Relaxed structures: I4/mmm In(001) on P42/mnm CrO2(100)

6 cells of In(001) on 5 of CrO2(100), with [120] along [012]; the film is strained by −0.7% and −1.5% in the plane and +2.7% along its normal. The learned potential PET-MAD placed the film on the substrate, for up to three pairs of terminations. DFT then relaxed up to 6 Å on each side of the interface, with the rest of the substrate held and the rest of the film rigid, and the same atoms of each slab alone.

The interface (Cr30In30O60), relaxed in r2SCAN+rVV10:
120
Lattice="-5.8283 4.4063 0 -2.9141 -8.8125 0 0 0 38.4" pbc="T T F"
O -2.914 -7.479 7.15
O -5.828 -3.073 7.15
O -2.914 -3.073 7.15
O -5.828 1.333 7.15
O -2.914 1.333 7.15
Cr -4.371 -6.609 8.02
Cr -7.285 -2.203 8.02
Cr -4.371 -2.203 8.02
Cr -1.457 -2.203 8.02
Cr -4.371 2.203 8.02
O -5.828 -5.74 8.89
O -2.914 -5.74 8.89
O -5.828 -1.333 8.89
O -2.914 -1.333 8.89
O -5.828 3.073 8.89
O -7.285 -3.537 9.353
O -4.371 -3.537 9.353
O -1.457 -3.537 9.353
O -4.371 0.87 9.353
O -1.457 0.87 9.353
Cr -5.828 -4.406 10.223
Cr -2.914 -4.406 10.223
Cr -5.828 0 10.223
Cr -2.914 0 10.223
Cr 0 0 10.223
O -7.285 -5.276 11.093
O -4.371 -5.276 11.093
O -7.285 -0.87 11.093
O -4.371 -0.87 11.093
O -1.457 -0.87 11.093
O -2.914 -7.479 11.556
O -5.828 -3.073 11.556
O -2.914 -3.073 11.556
O -5.828 1.333 11.556
O -2.914 1.333 11.556
Cr -4.371 -6.609 12.426
Cr -7.285 -2.203 12.426
Cr -4.371 -2.203 12.426
Cr -1.457 -2.203 12.426
Cr -4.371 2.203 12.426
O -5.828 -5.74 13.296
O -2.914 -5.74 13.296
O -5.828 -1.333 13.296
O -2.914 -1.333 13.296
O -5.828 3.073 13.296
O -7.285 -3.537 13.76
O -4.371 -3.537 13.76
O -1.457 -3.537 13.76
O -4.371 0.87 13.76
O -1.457 0.87 13.76
Cr -5.827 -4.417 14.604
Cr -2.917 -4.414 14.608
Cr -5.829 -0.007 14.605
Cr -2.913 -0.012 14.611
Cr -5.832 4.391 14.604
O -7.29 -5.293 15.476
O -4.383 -5.293 15.471
O -7.287 -0.877 15.458
O -4.365 -0.885 15.461
O -1.455 -0.889 15.483
O -2.92 -7.508 15.989
O -5.82 -3.091 15.981
O -2.898 -3.112 16.027
O -5.837 1.287 16.05
O -2.932 1.297 16.033
Cr -4.374 -6.609 16.789
Cr -7.282 -2.188 16.755
Cr -4.362 -2.183 16.779
Cr -1.455 -2.181 16.826
Cr -4.389 2.236 16.801
O -5.821 -1.287 17.637
O -5.835 -5.698 17.719
O -2.912 -5.715 17.652
O -2.92 -1.295 17.693
O -5.824 3.122 17.724
O -7.25 -3.401 18.254
O -4.371 -3.438 18.324
O -4.394 1.047 18.447
O -1.467 1.02 18.37
O -1.461 -3.381 18.473
Cr -8.713 -4.368 18.94
Cr -5.795 -4.409 18.893
Cr -2.914 -4.51 18.961
Cr -5.839 -0.141 18.98
Cr -2.93 -0.063 18.986
O -7.282 -0.899 20.018
O -4.364 -5.161 20.122
O -4.401 -0.783 20.096
O -1.454 -0.633 20.133
O -7.181 -4.81 20.198
In -4.389 1.914 20.734
In -1.434 -2.609 20.866
In -4.5 -7.21 21.047
In -7.424 -2.656 21.271
In -3.772 -4.037 21.948
In -4.842 -1.198 22.118
In -5.716 4.096 23.538
In -7.243 -0.242 23.892
In -2.548 -1.58 24.031
In -4.371 1.247 24.015
In -4.26 -6.236 24.086
In -5.966 -3.404 24.089
In -6.584 -5.499 26.45
In -3.67 -4.03 26.45
In -8.041 -2.561 26.45
In -5.127 -1.093 26.45
In -2.213 0.376 26.45
In -6.584 1.845 26.45
In -4.398 -6.24 28.831
In -5.855 -3.303 28.831
In -2.941 -1.834 28.831
In -7.312 -0.365 28.831
In -4.398 1.103 28.831
In -5.855 4.041 28.831
In -6.583 -5.501 31.227
In -3.669 -4.032 31.227
In -8.041 -2.563 31.227
In -5.126 -1.095 31.227
In -2.212 0.374 31.227
In -6.583 1.843 31.227

The strained slab of I4/mmm In(001) alone (In30), relaxed in r2SCAN+rVV10:
30
Lattice="-5.8283 4.4063 0 -2.9141 -8.8125 0 0 0 23.04" pbc="T T F"
In -6.545 -5.334 6.677
In -3.631 -3.865 6.677
In -8.002 -2.396 6.677
In -5.088 -0.927 6.677
In -2.174 0.541 6.677
In -6.545 2.01 6.677
In -4.359 -6.07 9.063
In -5.816 -3.132 9.063
In -2.902 -1.663 9.063
In -7.273 -0.195 9.063
In -4.359 1.274 9.063
In -5.816 4.212 9.063
In -6.544 -5.334 11.52
In -3.63 -3.865 11.52
In -8.001 -2.397 11.52
In -5.087 -0.928 11.52
In -2.172 0.541 11.52
In -6.544 2.01 11.52
In -4.358 -6.075 13.901
In -5.815 -3.138 13.901
In -2.9 -1.669 13.901
In -7.272 -0.201 13.901
In -4.358 1.268 13.901
In -5.815 4.206 13.901
In -6.543 -5.336 16.297
In -3.629 -3.867 16.297
In -8 -2.398 16.297
In -5.086 -0.93 16.297
In -2.172 0.539 16.297
In -6.543 2.008 16.297
